Relaxed structures: Pm-3m RuAl(100) on Pmc21 AlGaN2(010) [wurtzite (10-10)]

11 cells of RuAl(100) on 6 of AlGaN2(010), with [031] along [100]; the film is strained by +0.9% and −2.6% in the plane and +1.1% along its normal. The learned potential PET-MAD placed the film on the substrate, for up to three pairs of terminations. DFT then relaxed up to 6 Å on each side of the interface, with the rest of the substrate held and the rest of the film rigid, and the same atoms of each slab alone.

The strained slab of Pm-3m RuAl(100) alone (44 Al and 44 Ru atoms), relaxed in r2SCAN+rVV10:
88
Lattice="-9.4244 0 0 -3.1415 -10.1755 0 0 0 24" pbc="T T F"
Ru -8.5 -10.141 6.879
Ru -6.162 -8.906 6.919
Ru -2.86 -8.308 6.883
Ru -9.861 -6.976 6.89
Ru -6.571 -6.39 6.903
Ru -4.218 -5.076 6.875
Ru -10.285 -4.418 6.919
Ru -7.866 -3.304 6.902
Ru -1.779 -1.642 6.913
Ru -8.722 -0.686 6.941
Ru -4.79 -2.527 6.971
Al -10.51 -9.063 8.327
Al -4.802 -7.19 8.343
Al -2.221 -6.181 8.315
Al -2.862 -3.447 8.346
Al -4.187 -9.905 8.402
Al -7.925 -8.047 8.355
Al -8.54 -5.33 8.37
Al -5.946 -4.332 8.37
Al -6.698 -1.604 8.371
Al -3.671 -0.732 8.411
Al -9.541 -2.539 8.488
Ru -8.754 -9.968 9.81
Ru -5.977 -8.963 9.825
Ru -3.028 -8.114 9.797
Ru -9.703 -7.121 9.8
Ru -6.756 -6.272 9.812
Ru -3.985 -5.258 9.792
Ru -10.497 -4.426 9.831
Ru -4.795 -2.543 9.811
Ru -8.523 -0.651 9.83
Ru -7.674 -3.439 9.861
Ru -1.93 -1.617 9.882
Al -4.093 -9.91 11.34
Al -10.625 -9.004 11.336
Al -7.829 -8.075 11.331
Al -4.904 -7.154 11.327
Al -2.116 -6.235 11.335
Al -8.634 -5.324 11.336
Al -5.807 -4.385 11.346
Al -2.942 -3.471 11.342
Al -6.651 -1.599 11.339
Al -9.509 -2.534 11.363
Al -3.794 -0.681 11.352
Ru -8.795 -9.932 12.816
Ru -5.939 -9.007 12.816
Ru -3.084 -8.082 12.816
Ru -9.652 -7.157 12.816
Ru -6.796 -6.232 12.816
Ru -3.94 -5.307 12.816
Ru -10.509 -4.381 12.816
Ru -7.653 -3.456 12.816
Ru -4.797 -2.531 12.816
Ru -1.941 -1.606 12.816
Ru -8.51 -0.681 12.816
Al -4.083 -9.931 14.28
Al -10.652 -9.006 14.28
Al -7.796 -8.081 14.28
Al -4.94 -7.156 14.28
Al -2.084 -6.231 14.28
Al -8.652 -5.306 14.28
Al -5.797 -4.381 14.28
Al -2.941 -3.456 14.28
Al -9.509 -2.531 14.28
Al -6.653 -1.606 14.28
Al -3.797 -0.68 14.28
Ru -8.796 -9.932 15.835
Ru -5.94 -9.007 15.835
Ru -3.084 -8.082 15.835
Ru -9.652 -7.157 15.835
Ru -6.797 -6.231 15.835
Ru -3.941 -5.306 15.835
Ru -10.509 -4.381 15.835
Ru -7.653 -3.456 15.835
Ru -4.798 -2.531 15.835
Ru -1.942 -1.606 15.835
Ru -8.51 -0.681 15.835
Al -4.084 -9.928 17.125
Al -10.652 -9.003 17.125
Al -7.796 -8.078 17.125
Al -4.941 -7.153 17.125
Al -2.085 -6.228 17.125
Al -8.653 -5.303 17.125
Al -5.797 -4.378 17.125
Al -2.941 -3.453 17.125
Al -9.51 -2.528 17.125
Al -6.654 -1.603 17.125
Al -3.798 -0.678 17.125

The interface (92 Al, 48 Ga, 96 N and 44 Ru atoms), relaxed in r2SCAN+rVV10:
280
Lattice="-9.4244 0 0 -3.1415 -10.1755 0 0 0 46.08" pbc="T T F"
N -9.424 -8.211 6.961
N -6.283 -8.211 6.961
N -3.141 -8.211 6.961
N -9.424 -3.123 6.961
N -6.283 -3.123 6.961
N -3.141 -3.123 6.961
Ga -9.425 -10.006 7.175
Ga -6.283 -10.006 7.175
Ga -3.142 -10.006 7.175
Ga -9.425 -4.918 7.175
Ga -6.283 -4.918 7.175
Ga -3.142 -4.918 7.175
Al -10.994 -7.644 7.724
Al -7.853 -7.644 7.724
Al -4.711 -7.644 7.724
Al -7.853 -2.557 7.724
Al -4.711 -2.557 7.724
Al -1.57 -2.557 7.724
N -10.995 -5.753 7.83
N -7.853 -5.753 7.83
N -4.712 -5.753 7.83
N -7.853 -0.666 7.83
N -4.712 -0.666 7.83
N -1.57 -0.666 7.83
Al -10.995 -10.164 9.649
Al -7.854 -10.164 9.649
Al -4.712 -10.164 9.649
N -10.995 -8.281 9.565
N -7.854 -8.281 9.565
N -4.713 -8.281 9.565
Al -7.854 -5.076 9.649
Al -4.712 -5.076 9.649
Al -1.571 -5.076 9.649
N -7.854 -3.193 9.565
N -4.713 -3.193 9.565
N -1.571 -3.193 9.565
Ga -9.425 -7.645 10.493
Ga -6.283 -7.645 10.493
Ga -3.142 -7.645 10.493
N -9.425 -5.677 10.475
N -6.283 -5.677 10.475
N -3.142 -5.677 10.475
Ga -9.425 -2.558 10.493
Ga -6.283 -2.558 10.493
Ga -3.142 -2.558 10.493
N -9.425 -0.589 10.475
N -6.283 -0.589 10.475
N -3.142 -0.589 10.475
Ga -9.424 -10.173 12.333
Ga -6.283 -10.173 12.333
Ga -3.142 -10.173 12.333
Ga -9.424 -5.086 12.333
Ga -6.283 -5.086 12.333
Ga -3.142 -5.086 12.333
N -9.424 -8.212 12.362
N -6.283 -8.212 12.362
N -3.142 -8.212 12.362
N -9.424 -3.124 12.362
N -6.283 -3.124 12.362
N -3.141 -3.124 12.362
Al -10.995 -7.631 13.234
Al -7.854 -7.631 13.234
Al -4.712 -7.631 13.234
Al -7.854 -2.544 13.234
Al -4.712 -2.544 13.234
Al -1.571 -2.544 13.234
N -10.995 -5.743 13.271
N -7.854 -5.743 13.271
N -4.712 -5.743 13.271
N -7.854 -0.655 13.271
N -4.712 -0.655 13.271
N -1.571 -0.655 13.271
N -10.995 -8.287 14.999
N -7.854 -8.287 14.999
N -4.712 -8.287 14.999
Al -7.854 -5.088 15.036
Al -4.712 -5.088 15.036
Al -1.571 -5.088 15.036
N -7.854 -3.199 14.999
N -4.712 -3.199 14.999
N -1.571 -3.199 14.999
Al -7.854 0 15.036
Al -4.712 0 15.036
Al -1.571 0 15.036
Ga -9.424 -7.629 15.937
Ga -6.283 -7.629 15.937
Ga -3.142 -7.629 15.937
N -9.424 -5.668 15.908
N -6.283 -5.668 15.908
N -3.142 -5.668 15.908
Ga -9.424 -2.542 15.937
Ga -6.283 -2.542 15.937
Ga -3.142 -2.542 15.937
N -9.424 -0.58 15.908
N -6.283 -0.58 15.908
N -3.141 -0.58 15.908
Ga -9.424 -10.173 17.768
Ga -6.283 -10.173 17.768
Ga -3.142 -10.173 17.768
N -9.424 -8.212 17.797
N -6.283 -8.212 17.797
N -3.142 -8.212 17.797
Ga -9.424 -5.086 17.768
Ga -6.283 -5.086 17.768
Ga -3.142 -5.086 17.768
N -9.424 -3.124 17.797
N -6.283 -3.124 17.797
N -3.141 -3.124 17.797
Al -10.995 -7.631 18.669
Al -7.854 -7.631 18.669
Al -4.712 -7.631 18.669
N -10.995 -5.743 18.706
N -7.854 -5.743 18.706
N -4.712 -5.743 18.706
Al -7.854 -2.544 18.669
Al -4.712 -2.544 18.669
Al -1.571 -2.544 18.669
N -7.854 -0.655 18.706
N -4.712 -0.655 18.706
N -1.571 -0.655 18.706
N -10.995 -8.287 20.434
N -7.854 -8.287 20.434
N -4.712 -8.287 20.434
N -7.854 -3.199 20.434
N -4.712 -3.199 20.434
N -1.571 -3.199 20.434
Al -7.854 -5.088 20.471
Al -4.712 -5.088 20.471
Al -1.571 -5.088 20.471
Al -7.854 0 20.471
Al -4.712 0 20.471
Al -1.571 0 20.471
N -9.424 -5.668 21.343
N -6.283 -5.668 21.343
N -3.142 -5.668 21.343
N -9.424 -0.58 21.343
N -6.283 -0.58 21.343
N -3.141 -0.58 21.343
Ga -9.424 -7.629 21.372
Ga -6.283 -7.629 21.372
Ga -3.142 -7.629 21.372
Ga -9.424 -2.542 21.372
Ga -6.283 -2.542 21.372
Ga -3.142 -2.542 21.372
Ga -9.468 -10.165 23.201
Ga -6.316 -10.164 23.207
Ga -3.171 -10.168 23.208
N -9.438 -8.212 23.238
N -6.278 -8.213 23.245
N -3.153 -8.216 23.238
Ga -9.382 -5.092 23.207
Ga -6.241 -5.099 23.206
Ga -3.115 -5.095 23.202
N -9.415 -3.127 23.21
N -6.275 -3.136 23.198
N -3.143 -3.131 23.201
Al -1.577 -2.525 24.037
Al -11.013 -7.637 24.119
Al -7.854 -7.631 24.103
N -10.954 -5.752 24.125
N -7.803 -5.753 24.139
Al -7.835 -2.538 24.055
Al -4.716 -2.534 24.056
N -4.765 -0.646 24.125
N -1.611 -0.643 24.141
Al -4.709 -7.647 24.156
N -4.665 -5.756 24.151
N -7.897 -0.645 24.163
N -7.775 -3.257 25.776
N -4.7 -3.211 25.785
N -1.587 -3.194 25.765
Al -8.007 -10.166 25.897
N -11.068 -8.279 25.915
N -7.912 -8.27 25.872
Al -10.905 -5.06 25.87
Al -7.684 -5.146 25.932
Al -4.609 -5.092 25.926
Al -1.659 -0.05 25.949
N -4.692 -8.33 25.955
Al -7.977 -0.021 25.974
Ga -9.386 -2.673 26.591
Ga -6.254 -2.564 26.749
Ga -3.157 -2.513 26.723
Ga -9.468 -7.552 26.806
N -6.1 -5.797 26.822
N -3 -5.598 26.8
N -9.305 -5.511 26.798
N -9.55 -0.744 26.829
N -6.417 -0.602 26.822
N -3.307 -0.496 26.776
Ga -6.318 -7.784 26.922
Ga -3.165 -7.541 26.955
Al -9.058 -4.67 28.629
Al -5.539 -6.01 28.705
Al -2.607 -5.232 28.663
Al -9.738 -1.389 28.748
Al -6.777 -0.682 28.743
Al -3.774 -0.044 28.651
Al -4.288 -9.128 29.003
Al -10.81 -8.135 29.07
Al -8.283 -7.21 29.094
Al -6.1 -3.432 29.075
Al -3.246 -2.655 29.127
Ru -6.262 -8.135 29.901
Ru -3.43 -7.144 29.954
Ru -1.283 -3.548 30.15
Ru -8.043 -2.544 30.168
Ru -11.846 -9.971 30.315
Ru -7.218 -5.316 30.314
Ru -5.05 -1.579 30.327
Ru -2.147 -0.748 30.344
Ru -9.019 -9.125 30.36
Ru -10.06 -6.22 30.392
Ru -4.306 -4.478 30.358
Al -5.296 -6.344 31.721
Al -7.158 -9.95 31.811
Al -4.364 -8.996 31.75
Al -10.971 -8.119 31.817
Al -8.092 -7.21 31.81
Al -2.424 -5.32 31.824
Al -8.956 -4.382 31.848
Al -6.147 -3.461 31.813
Al -3.208 -2.597 31.83
Al -9.778 -1.669 31.825
Al -6.967 -0.77 31.841
Ru -11.965 -9.961 33.31
Ru -9.084 -9.051 33.3
Ru -6.226 -8.12 33.269
Ru -3.406 -7.184 33.263
Ru -9.96 -6.276 33.309
Ru -7.088 -5.356 33.31
Ru -4.267 -4.428 33.304
Ru -1.386 -3.501 33.309
Ru -7.955 -2.569 33.319
Ru -5.086 -1.644 33.314
Ru -2.223 -0.712 33.315
Al -7.24 -9.971 34.776
Al -4.384 -9.046 34.776
Al -10.953 -8.121 34.776
Al -8.097 -7.196 34.776
Al -5.241 -6.271 34.776
Al -2.385 -5.346 34.776
Al -8.954 -4.421 34.776
Al -6.098 -3.496 34.776
Al -3.242 -2.571 34.776
Al -9.81 -1.646 34.776
Al -6.954 -0.721 34.776
Ru -11.951 -9.97 36.276
Ru -9.095 -9.045 36.276
Ru -6.239 -8.12 36.276
Ru -3.383 -7.195 36.276
Ru -9.952 -6.27 36.276
Ru -7.096 -5.345 36.276
Ru -4.24 -4.42 36.276
Ru -1.384 -3.495 36.276
Ru -7.952 -2.57 36.276
Ru -5.097 -1.645 36.276
Ru -2.241 -0.72 36.276
Al -7.239 -9.969 37.757
Al -4.383 -9.044 37.757
Al -10.951 -8.119 37.757
Al -8.095 -7.194 37.757
Al -5.24 -6.269 37.757
Al -2.384 -5.344 37.757
Al -8.952 -4.419 37.757
Al -6.096 -3.494 37.757
Al -3.24 -2.569 37.757
Al -9.809 -1.644 37.757
Al -6.953 -0.719 37.757
Ru -11.951 -9.969 39.173
Ru -9.095 -9.044 39.173
Ru -6.239 -8.119 39.173
Ru -3.383 -7.194 39.173
Ru -9.951 -6.269 39.173
Ru -7.096 -5.344 39.173
Ru -4.24 -4.419 39.173
Ru -1.384 -3.494 39.173
Ru -7.952 -2.569 39.173
Ru -5.096 -1.644 39.173
Ru -2.241 -0.719 39.173

The strained slab of Pm-3m RuAl(100) alone (44 Al and 44 Ru atoms), relaxed in r2SCAN+rVV10:
88
Lattice="-9.4244 0 0 -3.1415 -10.1755 0 0 0 24" pbc="T T F"
Al -7.24 -9.971 6.916
Al -4.384 -9.046 6.916
Al -10.953 -8.121 6.916
Al -8.097 -7.196 6.916
Al -5.241 -6.271 6.916
Al -2.385 -5.346 6.916
Al -8.953 -4.421 6.916
Al -6.098 -3.496 6.916
Al -3.242 -2.571 6.916
Al -9.81 -1.645 6.916
Al -6.954 -0.721 6.916
Ru -11.952 -9.971 8.172
Ru -9.096 -9.046 8.172
Ru -6.24 -8.121 8.172
Ru -3.384 -7.196 8.172
Ru -9.953 -6.271 8.172
Ru -7.097 -5.346 8.172
Ru -4.241 -4.421 8.172
Ru -1.385 -3.496 8.172
Ru -7.954 -2.571 8.172
Ru -5.098 -1.646 8.172
Ru -2.242 -0.721 8.172
Al -7.24 -9.971 9.731
Al -4.384 -9.046 9.731
Al -10.952 -8.121 9.731
Al -8.097 -7.196 9.731
Al -5.241 -6.271 9.731
Al -2.385 -5.346 9.731
Al -8.953 -4.421 9.731
Al -6.097 -3.496 9.731
Al -3.242 -2.571 9.731
Al -9.81 -1.645 9.731
Al -6.954 -0.721 9.731
Ru -11.952 -9.971 11.221
Ru -9.096 -9.046 11.221
Ru -6.24 -8.121 11.221
Ru -3.384 -7.196 11.221
Ru -9.953 -6.271 11.221
Ru -7.097 -5.346 11.221
Ru -4.241 -4.421 11.221
Ru -1.385 -3.496 11.221
Ru -7.954 -2.571 11.221
Ru -5.098 -1.646 11.221
Ru -2.242 -0.721 11.221
Al -7.24 -9.971 12.699
Al -4.384 -9.046 12.699
Al -10.953 -8.121 12.699
Al -8.097 -7.196 12.699
Al -5.241 -6.271 12.699
Al -2.385 -5.346 12.699
Al -8.954 -4.421 12.699
Al -6.098 -3.496 12.699
Al -3.242 -2.571 12.699
Al -9.81 -1.646 12.699
Al -6.954 -0.721 12.699
Ru -11.951 -9.97 14.199
Ru -9.095 -9.045 14.199
Ru -6.239 -8.12 14.199
Ru -3.383 -7.195 14.199
Ru -9.951 -6.27 14.199
Ru -7.096 -5.345 14.199
Ru -4.24 -4.42 14.199
Ru -1.384 -3.495 14.199
Ru -7.952 -2.57 14.199
Ru -5.097 -1.645 14.199
Ru -2.241 -0.72 14.199
Al -7.239 -9.969 15.68
Al -4.383 -9.044 15.68
Al -10.951 -8.119 15.68
Al -8.095 -7.194 15.68
Al -5.239 -6.269 15.68
Al -2.384 -5.344 15.68
Al -8.952 -4.419 15.68
Al -6.096 -3.494 15.68
Al -3.24 -2.569 15.68
Al -9.809 -1.644 15.68
Al -6.953 -0.719 15.68
Ru -11.95 -9.969 17.096
Ru -9.095 -9.044 17.096
Ru -6.239 -8.119 17.096
Ru -3.383 -7.194 17.096
Ru -9.951 -6.269 17.096
Ru -7.096 -5.344 17.096
Ru -4.24 -4.419 17.096
Ru -1.384 -3.494 17.096
Ru -7.952 -2.569 17.096
Ru -5.096 -1.644 17.096
Ru -2.24 -0.719 17.096
